Relaxed surfaces of Be2AsN3 (Cmc21)

Miller indices refer to the conventional cell with roughly a = 8.7 Å, b = 5.0 Å, c = 4.7 Å. A slab's termination, or an adsorbate's site, needn't be the most stable one. Unless it was free, the lattice is the bulk crystal's, which may come from another functional.

A (100) slab (6 As, 12 Be and 18 N atoms), relaxed in r2SCAN:
36
Lattice="4.733 0 0 0 5.0083 0 0 0 25.5943" pbc="T T F"
N 4.039 0.755 7.02
N 1.673 4.254 7.02
Be 2.445 0.664 7.172
Be 0.079 4.344 7.172
As 4.654 1.582 8.416
N 1.765 1.667 8.407
N 4.131 3.341 8.407
As 2.288 3.426 8.416
N 4.135 0.83 9.932
N 1.768 4.179 9.932
Be 2.384 0.794 9.978
Be 0.017 4.215 9.978
Be 0.015 1.697 11.282
N 1.767 1.688 11.318
Be 2.382 3.311 11.282
N 4.134 3.321 11.318
N 4.165 0.846 12.797
As 2.324 0.92 12.797
As 4.691 4.088 12.797
N 1.798 4.162 12.797
Be 0.015 1.697 14.313
N 1.767 1.688 14.276
Be 2.382 3.311 14.313
N 4.134 3.321 14.276
Be 2.384 0.794 15.616
Be 0.017 4.215 15.616
N 4.135 0.83 15.662
N 1.768 4.179 15.662
As 4.654 1.582 17.178
N 1.765 1.667 17.187
N 4.131 3.341 17.187
As 2.288 3.426 17.178
Be 2.445 0.664 18.422
Be 0.079 4.344 18.422
N 4.039 0.755 18.574
N 1.673 4.254 18.574

A (010) slab (10 As, 20 Be and 30 N atoms), relaxed in r2SCAN:
60
Lattice="4.733 0 0 0 8.6921 0 0 0 24.7796" pbc="T T F"
N 1.689 1.486 6.989
N 1.689 7.206 6.989
N 1.79 4.346 7.078
Be 0.116 1.492 7.228
As 0.109 4.346 7.192
Be 0.116 7.2 7.228
As 2.274 0 7.632
Be 2.349 2.848 7.706
N 4.083 2.861 7.75
Be 2.349 5.844 7.706
N 4.083 5.831 7.75
N 4.14 0 7.756
N 1.795 0 9.497
Be 0.017 2.84 9.495
N 1.743 2.862 9.461
N 1.743 5.83 9.461
Be 0.017 5.852 9.495
As 4.7 0 9.573
As 2.297 4.346 10.206
Be 2.356 1.5 10.313
N 4.113 1.48 10.314
N 4.148 4.346 10.281
Be 2.356 7.193 10.313
N 4.113 7.213 10.314
N 1.749 1.479 11.958
Be 4.732 1.51 11.956
N 1.784 4.346 11.992
N 1.749 7.214 11.958
Be 4.732 7.182 11.956
As 4.676 4.346 12.064
As 2.31 0 12.716
N 4.15 0 12.788
Be 2.366 2.836 12.823
N 4.115 2.867 12.822
N 4.115 5.825 12.822
Be 2.366 5.856 12.823
N 1.781 0 14.498
Be 4.723 2.846 14.467
N 1.746 2.867 14.465
N 1.746 5.826 14.465
Be 4.723 5.846 14.467
As 4.663 0 14.574
As 2.334 4.346 15.207
Be 2.383 1.506 15.285
N 4.109 1.484 15.319
N 4.162 4.346 15.283
Be 2.383 7.186 15.285
N 4.109 7.208 15.319
N 1.716 1.485 17.03
N 1.773 4.346 17.024
N 1.716 7.207 17.03
Be 4.716 1.498 17.074
As 4.641 4.346 17.147
Be 4.716 7.194 17.074
As 2.475 0 17.588
Be 2.482 2.854 17.552
Be 2.482 5.838 17.552
N 4.156 0 17.702
N 4.055 2.86 17.79
N 4.055 5.832 17.79

A (001) slab (6 As, 12 Be and 18 N atoms), relaxed in r2SCAN with the first 12 atoms held:
36
Lattice="5.0083 0 0 -2.5041 4.3461 0 0 0 26.3273" pbc="T T F"
N 3.346 0 11.704
N 0.811 1.478 11.673
N 3.315 2.868 11.673
As 1.579 0 12.229
Be -0.813 1.511 12.288
Be 1.691 2.835 12.288
N -0.811 1.478 14.04
N 1.694 2.868 14.04
N 1.662 0 14.07
As 3.429 0 14.596
Be 0.813 1.511 14.654
Be 3.317 2.835 14.654
N 0.805 1.484 7.061
N 3.309 2.862 7.061
N 3.38 0 7.177
Be -0.834 1.463 7.333
Be 1.67 2.883 7.333
As 1.637 0 7.455
N 1.646 0 9.384
N -0.793 1.494 9.364
N 1.711 2.852 9.364
As 3.399 0 9.823
Be 0.835 1.477 9.887
Be 3.339 2.869 9.887
N 3.356 0 16.445
N 0.804 1.481 16.438
N 3.308 2.865 16.438
As 1.606 0 16.96
Be -0.84 1.473 17.029
Be 1.664 2.874 17.029
N 1.592 0 18.796
N 4.132 1.459 18.823
N 1.628 2.887 18.823
Be 0.753 1.507 18.954
Be 3.257 2.839 18.954
As 3.342 0 19.665

A (021) slab (20 As, 40 Be and 60 N atoms), relaxed in r2SCAN with the first 44 atoms held:
120
Lattice="6.8964 0 0 -2.8374 13.4978 0 0 0 24.9894" pbc="T T F"
Be -0.26 3.863 10.55
Be 1.644 6.209 10.55
Be -1.679 10.611 10.55
Be 0.226 12.958 10.55
As 4.93 1.596 10.621
As 3.512 8.345 10.621
N -0.374 2.207 11.041
N 1.401 4.46 11.027
N 3.241 6.661 11.041
N -1.793 8.956 11.041
N -0.018 11.209 11.027
N 1.823 13.41 11.041
N 1.839 0.411 11.367
N 3.637 2.646 11.409
N 5.454 4.865 11.367
N 0.42 7.16 11.367
N 2.218 9.394 11.409
N 4.035 11.614 11.367
As -0.614 6.095 12.307
As -2.032 12.844 12.307
Be 2.592 1.547 12.433
Be 4.497 3.894 12.433
Be 1.173 8.296 12.433
Be 3.078 10.643 12.433
Be -0.185 2.097 12.763
As 1.682 4.232 12.834
Be 3.388 6.499 12.763
Be -1.604 8.846 12.763
As 0.263 10.981 12.834
Be 1.969 13.248 12.763
N 6.468 0.348 13.24
N 5.049 7.097 13.24
N 1.412 2.548 13.254
N 3.274 4.843 13.254
N -0.007 9.297 13.254
N 1.855 11.592 13.254
N 3.624 0.753 13.58
N 5.487 3.047 13.58
N 0.389 5.282 13.623
N 2.206 7.501 13.58
N 4.068 9.796 13.58
N -1.03 12.031 13.623
As 4.453 1.983 14.52
As 3.035 8.732 14.52
N -0.017 1.988 6.971
N -1.476 8.595 7.008
N 2.113 13.102 6.975
As 5.922 0.793 7.72
As 4.411 7.432 7.762
As -0.187 5.729 8.104
As -1.583 12.464 8.11
Be 0.566 2.833 8.181
Be -0.911 9.526 8.18
Be 1.399 12.356 8.185
Be 2.855 5.687 8.367
Be 3.039 1.184 8.646
Be 3.51 10.275 8.648
Be 4.961 3.518 8.66
Be 1.587 7.973 8.68
N 4.598 1.868 8.84
N -0.39 4.037 8.834
N 1.466 6.343 8.782
N 3.154 8.607 8.844
N -1.833 10.764 8.819
N 0.025 13.059 8.826
N 1.82 2.223 9.124
N 3.686 4.52 9.109
N 0.374 8.976 9.135
N 2.251 11.256 9.129
N 6.893 0 9.185
N -1.408 6.727 9.232
As 2.621 3.458 10.099
As 1.197 10.217 10.102
Be 0.812 1.177 10.191
Be 4.515 5.714 10.228
Be -0.611 7.934 10.202
Be 3.067 12.454 10.19
Be -0.658 4.196 14.634
Be 1.24 6.554 14.614
Be -0.146 13.233 14.644
Be -2.035 10.911 14.652
As 6.795 0.074 15.041
Be 1.641 2.396 15.012
Be 3.444 4.715 14.983
Be 0.173 9.157 14.998
Be 2.037 11.432 15.002
As 5.342 6.844 15.061
N 1.808 9.725 15.423
N 1.462 0.744 15.474
N 3.26 2.98 15.491
N 5.039 5.158 15.471
N 0.016 7.503 15.458
N 3.64 11.914 15.473
N 2.195 5.713 15.711
N 5.51 1.131 15.829
N 0.484 3.364 15.826
N -1.006 10.118 15.811
N 0.842 12.4 15.808
N 4.063 7.878 15.856
Be 4.288 0.171 16.629
Be 6.249 2.491 16.606
Be 4.724 9.279 16.634
As 1.091 4.772 16.742
Be 2.896 6.878 16.773
As -0.169 11.319 16.904
Be 1.94 0.297 17.042
Be 0.46 7.17 17.068
Be 4.141 11.528 17.076
Be 5.38 4.857 17.277
As 3.74 2.64 17.374
As 2.085 9.512 17.36
N -1.442 12.364 17.543
N 3.305 0.994 17.63
N 5.331 3.231 17.625
N -0.106 5.694 17.559
N 1.837 7.802 17.584
N 3.723 10.058 17.581
N 3.649 5.319 17.787
N 2.862 4.416 17.858
N 0.853 10.536 18.093
